Relaxed surfaces of Y5Ru2O12 (C2/m)

Miller indices refer to the conventional cell with roughly a = 12.3 Å, b = 5.8 Å, c = 7.3 Å, beta = 107.5°. A slab's termination, or an adsorbate's site, needn't be the most stable one. Unless it was free, the lattice is the bulk crystal's, which may come from another functional.

A (510) slab (72 O, 12 Ru and 30 Y atoms, net moment 4 μB), relaxed in r2SCAN with the first 55 atoms held:
114
Lattice="7.3224 0 0 1.8499 15.615 0 0 0 29.4056" pbc="T T F"
O 1.813 2.584 11.875
Y 1.703 7.21 11.895
O 5.493 2.5 11.971
Y 7.226 4.028 12.039
Y 5.567 7.178 11.974
O 7.3 8.706 12.042
O 2.331 13.412 12
O 4.99 13.408 12.013
Y 3.768 3.996 12.118
O 3.658 8.622 12.138
Ru 3.661 14.828 12.581
O 1.811 5.179 12.927
O 0.397 0.478 13.093
O 3.224 0.477 13.095
Y 5.472 0.477 13.094
O 5.493 5.172 13.055
O 7.3 11.398 13.133
O 3.66 11.391 13.261
Ru 1.81 1.741 13.607
O 1.813 7.948 14.05
O 5.493 7.864 14.146
Y 5.567 12.542 14.149
Y 1.703 12.574 14.07
O 0.481 3.162 14.175
O 3.139 3.157 14.188
Y 7.226 9.392 14.214
O 7.3 14.07 14.217
Y 3.767 9.36 14.293
O 3.658 13.986 14.313
Ru 1.811 4.577 14.756
O 1.811 10.543 15.102
O 5.493 10.536 15.23
O 5.45 1.147 15.308
O 3.224 5.841 15.27
Y 5.471 5.841 15.269
O 7.719 5.842 15.269
O 1.81 1.14 15.436
Ru 1.809 7.106 15.782
Y 7.175 2.323 16.245
O 1.812 13.312 16.226
Y 3.717 2.291 16.324
O 5.493 13.228 16.321
O 5.45 3.819 16.392
O 3.139 8.521 16.363
O 7.803 8.526 16.351
Y 7.226 14.756 16.39
O 1.808 3.735 16.488
Y 3.767 14.724 16.468
Ru 1.811 9.941 16.931
O 7.283 0.292 17.277
O 3.643 0.285 17.405
O 3.224 11.205 17.445
Y 5.471 11.206 17.444
O 7.719 11.206 17.444
O 5.45 6.511 17.483
O 1.708 3.61 8.147
O 2.218 6.203 8.109
Ru 3.27 4.546 8.53
O 5.052 5.546 8.602
Y 7.367 5.142 8.87
O 3.65 0.625 9.023
O 7.267 0.623 9.006
Ru 3.638 6.808 9.275
Y 1.778 1.76 9.592
O 3.659 12.859 9.7
Y 5.479 1.686 9.827
O 2.414 8.247 9.845
O 4.914 8.158 9.827
O 3.774 3.284 9.872
O 7.097 3.371 9.914
O 7.318 12.812 9.852
Y 1.706 14.29 9.963
Y 5.603 14.3 9.975
Ru 3.661 9.593 10.485
O 5.128 10.769 10.844
O 3.647 15.397 10.783
O 7.36 6.016 10.861
O 2.186 10.782 10.906
Y 7.322 10.946 11.045
O 7.325 15.361 10.989
O 3.662 6.093 11.061
Ru 3.662 11.988 11.376
O 1.84 6.547 17.583
Ru 1.803 12.454 17.943
Y 3.746 7.693 18.549
O 3.156 13.891 18.527
O 7.797 13.907 18.516
O 3.635 2.859 18.59
O 7.281 2.965 18.599
Y 5.411 4.628 18.584
Y 7.223 7.634 18.588
O 5.452 9.207 18.552
Y 1.886 4.6 18.665
O 1.839 9.138 18.651
Ru 1.812 15.236 19.158
O 7.316 5.519 19.29
O 3.642 5.652 19.402
Y 3.622 0.751 19.474
O 5.499 11.93 19.546
O 1.415 0.921 19.64
O 5.834 0.909 19.65
O 1.792 11.902 19.744
Ru 7.286 1.995 20.195
Y 3.784 12.937 20.549
O 7.31 8.542 20.564
Y 7.164 13.022 20.59
O 3.638 8.587 20.742
Y 5.579 9.917 20.727
O 5.44 14.479 20.7
O 1.828 14.415 20.839
Y 1.687 9.903 20.855
O 7.299 3.027 21.501
O 3.67 10.977 21.493
O 7.268 11.157 21.6
